Relaxed structures from a DFT study of an O vacancy in amorphous Ga2O3

They can include metastable forms and reference structures, such as a clean host or a free molecule. Learned potentials proposed many of the starting structures, and made any amorphous part.

A periodic cell (Ga72O107, charge +2), relaxed in HSE06:
179
Lattice="12.7443 0 0 0 12.7443 0 0 0 12.7443" pbc="T T T"
O 1.091 12.306 0.041
Ga 7.756 12.12 0.188
O 3.459 11.075 0.271
O 10.771 1.416 0.575
Ga 1.686 10.622 0.554
O 8.883 10.591 0.555
Ga 11.912 12.627 0.582
O 4.415 3.712 0.672
O 7.674 5.438 0.734
Ga 8.002 7.202 0.682
O 9.759 7.748 0.666
O 6.185 11.294 0.778
Ga 8.577 3.832 0.944
O 5.043 6.333 0.943
O 1.672 5.201 1.004
Ga 5.964 4.673 1.233
O 12.719 7.469 1.224
Ga 5.898 9.517 1.16
Ga 1.923 1.081 1.272
O 8.004 0.571 1.599
O 7.021 3.146 1.632
O 11.565 11.046 1.609
Ga 4.509 11.819 1.645
O 0.18 1.149 1.81
Ga 2.989 4.128 1.751
O 6.982 8.233 1.831
Ga 11.604 2.488 1.895
Ga 11.02 7.485 1.886
O 10.047 3.814 1.982
O 3.034 7.697 2.111
O 5.061 0.687 2.226
Ga 1.472 6.704 2.151
Ga 9.764 10.472 2.171
O 1.46 9.976 2.261
O 2.559 2.515 2.424
Ga 6.609 1.625 2.526
O 4.647 10.148 2.484
O 2.689 12.691 2.642
Ga 4.574 6.621 2.755
O 10.768 9.035 2.935
Ga 9.149 0.736 2.995
Ga 3.073 9.32 2.99
O 5.819 5.187 3.064
Ga 12.499 10.133 3.069
O 12.208 3.755 3.25
O 3.213 5.315 3.164
O 10.746 6.461 3.316
Ga 3.838 1.546 3.378
O 10.691 1.534 3.496
Ga 10.59 4.668 3.521
O 8.058 10.031 3.461
O 9.845 11.832 3.532
Ga 7.039 8.517 3.787
O 5.409 2.43 3.944
O 0.951 6.515 3.948
O 7.71 1.276 4.03
O 5.321 7.82 3.969
O 0.056 11.684 3.969
O 8.354 7.266 4.254
Ga 1.636 12.663 4.254
Ga 11.547 0.173 4.448
Ga 5.63 4.138 4.548
Ga 10.092 7.956 4.557
Ga 0.255 2.971 4.687
O 2.986 9.044 4.738
Ga 2.314 5.48 4.84
O 12.633 9.197 4.785
O 0.344 1.186 4.894
Ga 8.882 10.912 4.876
O 9.521 4.545 5.047
O 3.059 1.296 5.054
O 1.862 3.701 5.099
Ga 0.125 7.35 5.41
O 2.58 11.582 5.384
Ga 8.172 5.855 5.482
O 9.978 9.598 5.456
Ga 6.843 0.792 5.564
Ga 4.525 8.219 5.703
O 6.737 4.854 5.808
O 3.349 6.692 5.776
O 6.381 9.289 5.833
O 5.419 12.325 5.811
O 4.3 4.214 5.878
O 11.081 7.003 5.861
O 7.917 11.987 5.97
O 10.926 12.04 6.03
Ga 2.027 9.907 6.094
O 12.025 3.578 6.184
Ga 11.666 10.18 6.198
Ga 3.107 2.843 6.279
Ga 3.704 0.01 6.389
O 1.054 5.765 6.546
Ga 10.22 3.675 6.561
Ga 6.501 10.959 6.637
O 1.093 8.216 6.81
O 8.489 7.039 6.887
O 5.617 7.125 6.916
O 6.919 1.92 6.98
O 0.548 10.764 7.025
O 9.803 1.975 7.067
Ga 5.141 5.347 7.175
O 3.527 9.274 7.15
O 4.11 1.651 7.329
Ga 7.096 8.209 7.344
Ga 0.529 4.239 7.385
Ga 2.427 6.848 7.392
Ga 10.703 0.338 7.532
Ga 10.226 6.91 7.641
O 11.194 9.021 7.658
O 2.018 3.21 7.807
O 9.817 4.905 7.888
O 8.117 9.927 7.855
O 2.876 11.982 7.96
O 12.464 0.715 8.079
Ga 8.235 1.559 8.214
O 3.566 5.619 8.283
O 5.689 10.908 8.297
Ga 0.995 12.017 8.294
Ga 5.447 2.296 8.386
Ga 0.022 8.204 8.368
O 5.812 4.131 8.483
O 11.896 6.559 8.533
Ga 3.891 10.491 8.48
O 9.261 0.107 8.693
Ga 9.789 9.71 8.811
O 12.525 3.845 9.055
O 1.866 7.268 9.141
O 9.572 7.792 9.249
O 6.667 8.319 9.227
O 10.968 11.157 9.258
O 6.453 1.069 9.352
Ga 12.473 1.971 9.459
Ga 9.093 4.408 9.543
Ga 7.063 10.15 9.525
O 8.29 2.787 9.58
Ga 2.49 3.042 9.624
O 0.41 9.223 9.795
Ga 11.85 5.414 9.942
O 7.739 5.584 10.008
O 4.175 2.569 10.104
Ga 3.066 5.998 10.058
Ga 7.987 7.384 10.094
O 3.531 9.646 10.081
O 0.983 11.777 10.122
O 1.378 1.694 10.209
Ga 6.075 4.757 10.214
O 10.972 1.605 10.405
O 8.787 10.207 10.412
Ga 5.543 0.055 10.54
Ga 2.054 8.641 10.498
Ga 9.993 12.545 10.455
Ga 12.196 10.67 10.61
O 3.802 12.23 10.635
O 2.065 4.521 10.735
O 10.468 4.559 10.728
O 4.868 6.021 10.759
O 6.127 11.052 10.872
Ga 2.139 0.217 11.165
Ga 7.533 2.061 11.241
O 8.408 0.267 11.428
O 12.687 6.285 11.397
O 6.269 3.516 11.518
O 2.761 7.216 11.53
Ga 4.421 10.493 11.488
O 11.226 9.148 11.603
O 11.264 11.905 11.705
O 7.926 8.069 11.793
Ga 10.76 2.748 11.86
O 5.949 1.088 12.039
Ga 4.607 2.454 11.998
Ga 9.405 9.317 11.983
O 1.19 9.304 12.138
O 8.929 2.985 12.15
Ga 0.806 4.776 12.172
Ga 4.468 7.173 12.194
Ga 12.552 8.013 12.161
O 5.037 8.91 12.392
O 2.937 1.446 12.484
O 12.315 3.501 12.621

A periodic cell (Ga72O107, charge +2), relaxed in r2SCAN:
179
Lattice="12.7443 0 0 0 12.7443 0 0 0 12.7443" pbc="T T T"
O 3.459 11.168 0.259
Ga 7.835 12.107 0.289
O 4.151 3.947 0.383
O 0.982 12.455 0.424
O 9.759 7.716 0.632
O 8.925 10.572 0.613
Ga 1.69 10.728 0.629
Ga 7.986 7.141 0.735
O 6.208 11.295 0.739
Ga 11.834 12.383 0.658
O 1.577 5.232 0.941
O 7.639 5.369 0.881
O 5.14 6.404 0.949
Ga 8.415 3.718 1.095
Ga 5.785 4.586 1.13
Ga 5.944 9.491 1.106
Ga 2.286 1.115 1.29
O 12.691 7.494 1.268
O 11.242 1.177 1.501
O 1.208 2.584 1.501
O 6.775 2.979 1.526
O 8.32 0.605 1.571
Ga 12.145 2.819 1.552
O 11.554 10.786 1.593
Ga 2.742 3.91 1.716
Ga 4.559 11.775 1.716
Ga 10.973 7.401 1.929
O 7.067 8.3 1.867
O 3.042 7.666 2.056
Ga 1.483 6.649 2.162
O 3.525 2.358 2.297
O 9.67 3.267 2.309
O 1.494 9.948 2.283
Ga 9.716 10.477 2.304
Ga 6.91 1.435 2.524
O 4.691 10.067 2.461
O 5.438 0.327 2.647
O 2.821 12.62 2.634
Ga 4.504 6.532 2.749
Ga 9.672 1.208 2.886
O 5.593 4.984 3.013
O 10.703 8.922 3.023
Ga 3.103 9.265 2.967
O 2.967 5.292 3.055
O 10.437 6.225 3.132
Ga 12.537 10.138 3.105
O 12.14 3.824 3.156
Ga 10.406 4.472 3.515
O 8.114 10.155 3.496
O 10.013 11.992 3.522
Ga 4.227 1.368 3.602
Ga 6.983 8.641 3.834
O 0.115 11.828 3.764
O 0.855 6.569 3.934
O 8.049 1.352 3.988
O 5.298 7.754 3.954
O 10.847 1.745 4.264
O 5.724 2.243 4.344
O 8.264 7.343 4.29
Ga 1.732 12.672 4.268
Ga 5.605 4.058 4.579
Ga 9.951 8.08 4.582
Ga 11.629 0.144 4.652
Ga 12.724 2.836 4.65
O 2.954 9.014 4.72
Ga 2.171 5.413 4.801
O 12.656 9.318 4.827
Ga 8.966 11.171 4.87
O 3.103 1.266 5.049
O 1.682 3.627 5.004
O 0.499 1.128 5.067
O 9.371 4.508 5.076
Ga 6.896 1.028 5.444
Ga 0.057 7.394 5.379
O 2.611 11.559 5.418
Ga 8.123 5.898 5.489
O 9.926 9.72 5.489
O 3.305 6.615 5.731
Ga 4.452 8.177 5.66
O 4.212 4.169 5.84
O 6.615 4.981 5.787
O 11.001 7.059 5.76
O 6.398 9.362 5.755
O 5.407 12.469 5.785
O 7.895 12.129 5.973
Ga 1.986 9.902 6.082
Ga 2.959 2.836 6.211
O 11.905 3.603 6.164
O 10.93 12.012 6.172
Ga 11.618 10.189 6.271
Ga 3.701 0.034 6.46
Ga 10.102 3.592 6.535
O 0.984 5.762 6.503
Ga 6.444 11.084 6.5
O 1.06 8.211 6.776
O 8.439 7.095 6.899
O 5.545 7.208 6.929
O 6.966 2.029 6.989
Ga 5.07 5.39 7.109
O 3.48 9.255 7.141
O 0.528 10.761 7.08
O 9.785 1.958 7.264
Ga 2.373 6.824 7.349
Ga 7.05 8.29 7.322
O 4.003 1.708 7.372
Ga 0.401 4.259 7.351
Ga 10.189 6.969 7.596
Ga 10.677 0.314 7.685
O 11.164 8.964 7.664
O 1.905 3.244 7.75
O 9.733 4.934 7.804
O 8.168 9.949 7.893
O 2.852 11.986 8.003
O 12.448 0.709 8.175
O 5.684 10.904 8.196
Ga 8.174 1.52 8.307
Ga 5.454 2.351 8.268
O 3.503 5.606 8.271
O 5.81 4.192 8.424
O 11.869 6.579 8.442
Ga 0.045 8.213 8.37
Ga 0.978 12.015 8.352
Ga 3.89 10.475 8.457
O 9.192 0.043 8.788
Ga 9.803 9.663 8.847
O 12.438 3.907 9.067
O 1.822 7.311 9.118
O 6.633 8.388 9.224
O 6.42 1.088 9.271
O 9.544 7.779 9.3
O 10.993 11.115 9.277
Ga 8.907 4.497 9.382
Ga 12.489 2.014 9.511
Ga 2.507 3.152 9.522
Ga 7.056 10.214 9.458
O 8.305 2.8 9.672
O 0.439 9.321 9.734
Ga 11.78 5.51 9.889
O 7.596 5.641 9.952
Ga 2.998 6.062 10.048
O 4.199 2.759 10.06
Ga 7.914 7.421 10.112
O 3.531 9.654 10.079
O 1.451 1.773 10.159
Ga 5.938 4.778 10.188
O 1 11.849 10.234
Ga 5.612 0.084 10.54
O 11.053 1.746 10.544
Ga 2.022 8.711 10.516
O 8.833 10.308 10.49
O 3.872 12.235 10.533
Ga 9.739 12.172 10.503
O 10.275 4.778 10.624
O 1.962 4.586 10.669
O 4.774 6.083 10.749
Ga 12.218 10.677 10.675
O 6.145 11.061 10.831
Ga 2.263 0.306 11.031
Ga 7.531 2.118 11.329
O 12.6 6.368 11.361
O 8.334 0.246 11.467
Ga 10.593 3.162 11.547
Ga 4.428 10.528 11.476
O 6.29 3.634 11.568
O 2.661 7.272 11.565
O 11.209 9.153 11.566
O 11.193 11.916 11.736
O 7.872 8.067 11.835
Ga 4.585 2.556 11.939
O 5.938 1.182 12.005
Ga 0.768 4.896 12.114
Ga 9.405 9.255 12.077
O 1.096 9.481 12.129
Ga 4.383 7.185 12.244
Ga 12.526 8.077 12.248
O 8.963 2.901 12.316
O 3.084 1.342 12.379
O 4.995 8.929 12.377
O 12.024 3.755 12.629

A periodic cell (Ga72O107, charge +2), relaxed in HSE06:
179
Lattice="12.7443 0 0 0 12.7443 0 0 0 12.7443" pbc="T T T"
O 3.462 11.164 0.257
Ga 7.839 12.101 0.29
O 4.167 3.925 0.395
O 0.977 12.439 0.44
O 9.752 7.725 0.644
O 8.928 10.569 0.617
Ga 1.694 10.723 0.627
Ga 7.99 7.135 0.734
O 6.212 11.29 0.745
Ga 11.833 12.373 0.659
O 1.583 5.241 0.936
O 7.625 5.366 0.883
O 5.11 6.396 0.957
Ga 8.399 3.711 1.084
Ga 5.936 9.489 1.108
Ga 5.777 4.592 1.158
Ga 2.282 1.115 1.282
O 12.676 7.482 1.272
O 1.211 2.592 1.448
O 11.247 1.17 1.496
Ga 12.154 2.8 1.536
O 6.764 2.983 1.537
O 8.31 0.607 1.565
O 11.55 10.782 1.608
Ga 2.741 3.916 1.705
Ga 4.559 11.774 1.711
Ga 10.959 7.385 1.939
O 7.054 8.289 1.858
O 3.024 7.666 2.086
Ga 1.471 6.647 2.165
O 3.485 2.363 2.315
O 9.631 3.238 2.311
O 1.496 9.952 2.284
Ga 9.72 10.462 2.305
Ga 6.901 1.429 2.513
O 4.68 10.068 2.45
O 5.415 0.344 2.632
O 2.812 12.629 2.633
Ga 4.485 6.533 2.755
Ga 9.653 1.208 2.883
O 5.573 4.988 3.027
O 10.689 8.905 3.03
Ga 3.099 9.269 2.976
O 12.127 3.788 3.147
O 2.951 5.292 3.055
O 10.405 6.166 3.073
Ga 12.544 10.146 3.106
Ga 10.391 4.436 3.497
O 8.113 10.129 3.496
O 9.996 11.982 3.512
Ga 4.218 1.383 3.602
Ga 6.982 8.619 3.824
O 0.111 11.827 3.773
O 0.843 6.574 3.938
O 8.018 1.319 3.982
O 5.292 7.758 3.952
O 10.816 1.734 4.26
O 8.276 7.347 4.298
Ga 1.73 12.676 4.258
O 5.712 2.248 4.353
Ga 11.625 0.155 4.638
Ga 12.743 2.856 4.65
Ga 5.614 4.061 4.591
Ga 9.937 8.126 4.608
O 2.973 9.046 4.732
Ga 2.162 5.431 4.801
O 12.637 9.327 4.824
Ga 8.943 11.174 4.85
O 0.497 1.145 5.016
O 1.687 3.648 5.031
O 3.104 1.278 5.057
O 9.387 4.503 5.078
Ga 6.88 1.017 5.445
Ga 0.052 7.417 5.375
O 2.592 11.581 5.43
Ga 8.143 5.893 5.486
O 9.926 9.757 5.497
O 3.287 6.632 5.727
O 10.995 7.081 5.747
Ga 4.454 8.178 5.663
O 4.225 4.184 5.85
O 6.635 4.98 5.785
O 6.394 9.354 5.765
O 5.399 12.46 5.79
O 7.879 12.114 5.964
Ga 2.004 9.915 6.102
Ga 2.981 2.848 6.219
O 11.92 3.592 6.168
O 10.966 12.034 6.176
Ga 11.626 10.21 6.273
Ga 3.698 0.043 6.459
Ga 10.119 3.6 6.534
O 0.979 5.77 6.513
Ga 6.434 11.075 6.502
O 1.059 8.219 6.771
O 8.447 7.098 6.891
O 5.546 7.2 6.921
O 6.966 2 6.999
Ga 5.076 5.389 7.119
O 3.486 9.266 7.149
O 0.539 10.754 7.098
O 9.792 1.97 7.262
Ga 0.424 4.252 7.344
Ga 2.367 6.825 7.348
Ga 7.051 8.283 7.318
O 4.019 1.711 7.369
Ga 10.195 6.974 7.592
Ga 10.69 0.339 7.675
O 11.166 8.976 7.654
O 1.927 3.251 7.758
O 9.744 4.941 7.799
O 8.164 9.943 7.902
O 2.856 11.989 8.003
O 12.455 0.711 8.19
O 5.687 10.901 8.201
Ga 8.19 1.521 8.307
Ga 5.464 2.343 8.278
O 3.509 5.624 8.271
O 5.801 4.186 8.429
O 11.866 6.601 8.448
Ga 0.045 8.231 8.364
Ga 0.984 12.018 8.36
Ga 3.894 10.483 8.465
O 9.223 0.059 8.791
Ga 9.798 9.658 8.842
O 12.459 3.917 9.06
O 1.826 7.32 9.113
O 6.642 8.376 9.217
O 6.435 1.098 9.295
O 9.544 7.783 9.288
O 10.983 11.095 9.293
Ga 8.921 4.5 9.375
Ga 12.5 2.025 9.518
Ga 2.51 3.157 9.534
Ga 7.053 10.2 9.459
O 8.319 2.806 9.661
O 0.432 9.312 9.75
Ga 11.796 5.516 9.879
O 7.605 5.638 9.94
Ga 3.001 6.067 10.044
O 4.196 2.749 10.065
Ga 7.924 7.415 10.106
O 3.521 9.668 10.083
O 1.46 1.773 10.157
Ga 5.95 4.777 10.187
O 1.005 11.849 10.237
Ga 5.622 0.077 10.546
Ga 2.021 8.71 10.515
O 8.825 10.298 10.493
Ga 9.733 12.148 10.502
O 3.884 12.234 10.531
O 11.078 1.772 10.558
O 10.29 4.782 10.608
O 1.964 4.592 10.671
Ga 12.213 10.673 10.677
O 4.777 6.071 10.751
O 6.141 11.052 10.827
Ga 2.28 0.307 11.016
Ga 7.535 2.113 11.309
O 12.604 6.367 11.36
O 8.337 0.234 11.467
Ga 10.593 3.179 11.549
O 6.296 3.617 11.545
O 2.679 7.276 11.549
Ga 4.429 10.523 11.476
O 11.21 9.153 11.583
O 11.195 11.914 11.735
O 7.889 8.047 11.828
Ga 4.597 2.549 11.937
O 5.946 1.178 12.002
Ga 0.765 4.899 12.117
Ga 9.406 9.249 12.082
O 1.103 9.463 12.139
Ga 4.394 7.18 12.234
O 8.957 2.914 12.302
Ga 12.523 8.074 12.256
O 3.092 1.325 12.379
O 4.999 8.924 12.376
O 12.016 3.768 12.636

A periodic cell (Ga72O107, charge +2), relaxed in r2SCAN:
179
Lattice="12.7443 0 0 0 12.7443 0 0 0 12.7443" pbc="T T T"
O 3.456 11.206 0.229
Ga 7.889 12.123 0.322
O 4.165 3.766 0.529
O 0.916 12.356 0.452
O 8.959 10.575 0.634
Ga 1.716 10.651 0.607
O 9.791 7.733 0.651
O 6.261 11.297 0.725
Ga 11.772 12.333 0.689
Ga 8.019 7.15 0.753
O 7.662 5.385 0.857
O 5.102 6.372 0.896
O 1.612 5.199 1.005
Ga 2.073 0.938 1.124
Ga 8.442 3.75 1.125
Ga 5.96 9.501 1.11
Ga 5.795 4.59 1.158
O 12.709 7.5 1.296
O 11.321 1.184 1.514
O 8.333 0.636 1.59
Ga 12.273 2.809 1.599
O 6.81 3.011 1.561
O 11.552 10.731 1.622
Ga 4.636 11.832 1.605
O 1.382 2.53 1.687
Ga 2.802 3.928 1.867
O 7.056 8.294 1.873
Ga 10.99 7.388 1.972
O 3.068 7.774 1.968
Ga 1.544 6.69 2.192
O 1.545 10.032 2.316
Ga 9.714 10.43 2.345
O 5.344 0.539 2.397
O 9.653 3.236 2.356
O 4.709 10.167 2.445
O 2.819 0.164 2.648
Ga 6.925 1.491 2.597
Ga 4.533 6.609 2.713
Ga 9.688 1.223 2.895
O 5.686 5.127 2.992
Ga 3.157 9.311 2.979
O 3.821 3.119 3.142
O 2.954 5.508 3.084
O 10.383 6.177 3.101
O 10.658 8.881 3.069
Ga 12.582 10.192 3.126
O 12.151 3.817 3.168
Ga 10.396 4.446 3.543
O 8.097 10.178 3.508
O 10.042 11.976 3.532
Ga 4.167 1.416 3.551
O 0.135 11.914 3.714
O 0.819 6.599 3.944
O 5.259 7.857 3.932
Ga 6.975 8.666 3.86
O 8.1 1.277 4.016
Ga 1.724 0.003 4.311
O 10.869 1.751 4.273
O 8.221 7.335 4.299
O 5.79 2.141 4.363
Ga 5.337 3.974 4.386
Ga 9.9 8.067 4.627
Ga 11.63 0.144 4.675
Ga 12.686 2.831 4.691
O 2.926 9.001 4.712
Ga 2.157 5.434 4.823
O 12.649 9.366 4.825
Ga 8.968 11.192 4.883
O 1.613 3.657 5.036
O 3.099 1.254 5.079
O 9.336 4.503 5.1
O 0.477 1.136 5.174
Ga 7.989 5.842 5.442
Ga 0.039 7.413 5.387
O 2.613 11.558 5.381
Ga 6.915 1.026 5.473
O 9.896 9.72 5.512
O 6.47 4.922 5.655
Ga 4.433 8.184 5.673
O 4.121 4.169 5.822
O 3.294 6.634 5.756
O 10.986 7.06 5.777
O 6.417 9.356 5.773
O 5.419 12.442 5.814
O 7.908 12.127 6.015
Ga 1.972 9.913 6.065
Ga 2.917 2.821 6.197
O 11.86 3.631 6.178
O 10.912 12.014 6.181
Ga 11.596 10.192 6.28
Ga 3.714 0.031 6.457
O 0.964 5.781 6.521
Ga 6.463 11.07 6.531
Ga 10.061 3.598 6.561
O 1.046 8.227 6.777
O 8.399 7.015 6.883
O 5.539 7.193 6.913
O 7.013 2.053 6.997
Ga 5.071 5.354 7.034
O 3.476 9.277 7.127
O 0.518 10.785 7.054
O 9.791 1.96 7.302
Ga 0.392 4.259 7.34
Ga 7.049 8.249 7.323
O 4.003 1.714 7.379
Ga 2.364 6.814 7.359
Ga 10.15 6.896 7.603
Ga 10.674 0.315 7.699
O 1.883 3.228 7.743
O 11.163 8.973 7.668
O 9.743 4.912 7.869
O 8.168 9.921 7.905
O 2.842 11.991 7.994
O 12.441 0.707 8.188
Ga 5.487 2.349 8.212
O 5.69 10.881 8.218
Ga 8.18 1.513 8.34
O 3.497 5.575 8.263
Ga 0.966 12.015 8.336
O 5.814 4.189 8.406
Ga 0.025 8.21 8.365
Ga 3.889 10.484 8.45
O 11.851 6.58 8.47
O 9.198 0.033 8.806
Ga 9.806 9.64 8.848
O 12.456 3.91 9.073
O 1.817 7.299 9.116
O 6.424 1.061 9.218
O 6.63 8.352 9.233
O 9.528 7.755 9.283
O 10.998 11.107 9.285
Ga 12.506 2.024 9.509
Ga 2.535 3.176 9.492
Ga 8.941 4.473 9.46
Ga 7.059 10.175 9.463
O 8.303 2.783 9.721
O 0.457 9.337 9.708
Ga 11.81 5.498 9.911
O 7.614 5.611 9.999
Ga 3.02 6.054 10.03
O 1.486 1.78 10.118
O 4.206 2.769 10.084
Ga 7.915 7.396 10.13
O 3.526 9.655 10.072
Ga 5.941 4.753 10.178
O 1.02 11.852 10.225
Ga 5.685 0.067 10.518
Ga 2.02 8.694 10.493
O 8.846 10.291 10.498
Ga 9.737 12.143 10.507
O 3.935 12.229 10.482
O 11.1 1.742 10.58
O 1.992 4.584 10.677
O 10.325 4.753 10.686
O 4.789 6.075 10.736
Ga 12.228 10.666 10.669
O 6.173 11.04 10.839
Ga 2.338 0.31 10.894
Ga 7.558 2.137 11.39
O 12.629 6.345 11.394
Ga 4.444 10.524 11.448
O 8.352 0.247 11.484
O 2.673 7.266 11.544
Ga 10.658 3.139 11.614
O 6.282 3.641 11.602
O 11.225 9.133 11.553
O 11.188 11.887 11.749
O 7.895 8.066 11.846
Ga 4.598 2.537 11.939
O 5.952 1.173 11.986
Ga 0.846 4.903 12.146
Ga 9.426 9.253 12.09
O 1.099 9.446 12.118
Ga 4.394 7.204 12.21
Ga 12.517 8.05 12.272
O 3.053 1.29 12.363
O 9.005 2.912 12.356
O 4.999 8.949 12.381
O 12.147 3.686 12.663

A periodic cell (Ga72O107, charge +2), relaxed in HSE06:
179
Lattice="12.7443 0 0 0 12.7443 0 0 0 12.7443" pbc="T T T"
O 3.481 11.199 0.234
Ga 7.916 12.111 0.324
O 4.176 3.753 0.53
O 0.924 12.328 0.474
O 9.797 7.787 0.641
Ga 1.742 10.637 0.601
O 8.986 10.575 0.645
O 6.294 11.268 0.719
Ga 11.781 12.302 0.703
O 7.625 5.375 0.824
Ga 8.063 7.125 0.754
O 5.053 6.361 0.909
O 1.618 5.207 0.998
Ga 2.074 0.927 1.125
Ga 8.433 3.759 1.133
Ga 5.975 9.473 1.093
Ga 5.785 4.596 1.182
O 12.674 7.486 1.321
O 11.347 1.157 1.514
O 8.316 0.628 1.584
Ga 12.287 2.779 1.584
O 6.8 3.019 1.576
Ga 4.689 11.812 1.586
O 1.392 2.533 1.658
O 11.563 10.695 1.659
Ga 2.803 3.931 1.857
O 7.066 8.268 1.859
Ga 10.943 7.329 1.987
O 3.042 7.777 2.004
Ga 1.521 6.69 2.192
O 1.581 10.055 2.323
O 5.325 0.537 2.392
O 9.573 3.124 2.376
O 4.731 10.152 2.426
Ga 9.727 10.375 2.356
Ga 6.913 1.484 2.586
O 10.163 5.898 2.635
O 2.799 0.203 2.673
Ga 4.5 6.605 2.721
Ga 9.656 1.194 2.9
O 5.664 5.136 3.006
Ga 3.18 9.317 2.991
O 3.812 3.134 3.142
O 2.922 5.511 3.09
O 10.587 8.787 3.1
Ga 12.638 10.236 3.134
O 12.129 3.776 3.16
Ga 4.154 1.433 3.544
Ga 10.356 4.361 3.493
O 8.098 10.142 3.518
O 10.033 11.954 3.516
O 0.143 11.95 3.716
Ga 6.972 8.63 3.829
O 0.78 6.613 3.945
O 5.252 7.857 3.924
O 8.051 1.185 4.015
Ga 1.728 0.04 4.316
O 10.824 1.741 4.278
O 8.245 7.333 4.297
O 5.782 2.146 4.358
Ga 5.35 3.978 4.398
Ga 11.635 0.173 4.669
Ga 12.705 2.865 4.697
Ga 9.838 8.183 4.722
O 2.964 9.062 4.731
Ga 2.128 5.469 4.827
O 12.607 9.4 4.812
Ga 8.924 11.233 4.85
O 0.474 1.173 5.15
O 3.106 1.282 5.092
O 1.62 3.69 5.064
O 9.378 4.524 5.088
Ga 8.015 5.841 5.432
Ga 0.019 7.474 5.369
O 2.588 11.598 5.408
Ga 6.881 1.012 5.48
O 9.883 9.814 5.552
O 6.505 4.916 5.658
O 3.269 6.666 5.739
O 10.967 7.089 5.731
Ga 4.444 8.19 5.677
O 4.147 4.187 5.834
O 6.401 9.345 5.786
O 5.403 12.433 5.824
O 7.883 12.114 6.026
Ga 2.004 9.942 6.099
Ga 2.941 2.846 6.207
O 11.88 3.63 6.193
O 10.96 12.061 6.191
Ga 11.606 10.243 6.297
Ga 3.707 0.051 6.466
O 0.96 5.799 6.535
Ga 6.445 11.057 6.536
Ga 10.083 3.617 6.555
O 1.039 8.249 6.759
O 8.418 7.042 6.857
O 5.547 7.179 6.9
O 7 2.023 7.011
Ga 5.093 5.348 7.047
O 0.532 10.787 7.079
O 3.48 9.285 7.15
O 9.788 1.989 7.299
Ga 0.42 4.265 7.341
Ga 7.047 8.247 7.324
O 4.013 1.723 7.384
Ga 2.363 6.826 7.352
Ga 10.155 6.898 7.603
Ga 10.688 0.366 7.688
O 11.167 8.986 7.65
O 1.911 3.249 7.756
O 9.741 4.927 7.857
O 8.161 9.914 7.917
O 2.845 11.997 8.004
O 12.449 0.721 8.209
Ga 5.489 2.338 8.238
O 5.689 10.876 8.228
Ga 8.187 1.516 8.343
O 3.515 5.612 8.254
O 5.805 4.18 8.418
Ga 0.029 8.229 8.356
Ga 0.97 12.027 8.352
O 11.845 6.604 8.473
Ga 3.89 10.496 8.469
O 9.235 0.058 8.809
Ga 9.802 9.638 8.843
O 12.477 3.926 9.072
O 1.813 7.307 9.104
O 6.439 1.067 9.247
O 6.639 8.34 9.228
O 9.527 7.761 9.27
O 10.989 11.086 9.302
Ga 12.514 2.042 9.524
Ga 2.537 3.173 9.51
Ga 8.957 4.472 9.454
Ga 7.058 10.162 9.467
O 8.317 2.788 9.715
O 0.456 9.334 9.717
Ga 11.827 5.512 9.906
O 7.629 5.611 9.982
Ga 3.028 6.058 10.017
O 1.49 1.779 10.122
O 4.2 2.738 10.089
Ga 7.925 7.394 10.13
O 3.511 9.665 10.082
Ga 5.964 4.755 10.18
O 1.024 11.853 10.234
Ga 5.69 0.061 10.531
Ga 2.015 8.686 10.496
O 8.841 10.286 10.502
Ga 9.741 12.129 10.506
O 3.943 12.224 10.486
O 11.116 1.769 10.592
O 1.999 4.591 10.676
O 10.342 4.758 10.668
O 4.798 6.059 10.734
Ga 12.222 10.658 10.671
O 6.169 11.032 10.835
Ga 2.349 0.311 10.89
Ga 7.569 2.132 11.383
O 12.634 6.347 11.4
Ga 4.449 10.513 11.448
O 8.366 0.239 11.486
O 2.694 7.262 11.52
Ga 10.658 3.158 11.621
O 6.286 3.614 11.571
O 11.236 9.137 11.559
O 7.908 8.046 11.843
O 11.195 11.88 11.759
Ga 4.614 2.529 11.939
O 5.961 1.165 11.993
Ga 0.847 4.905 12.147
Ga 9.432 9.252 12.093
O 1.114 9.412 12.14
Ga 4.406 7.188 12.198
Ga 12.501 8.047 12.301
O 3.053 1.272 12.366
O 9.001 2.937 12.352
O 5.005 8.934 12.374
O 12.152 3.684 12.666
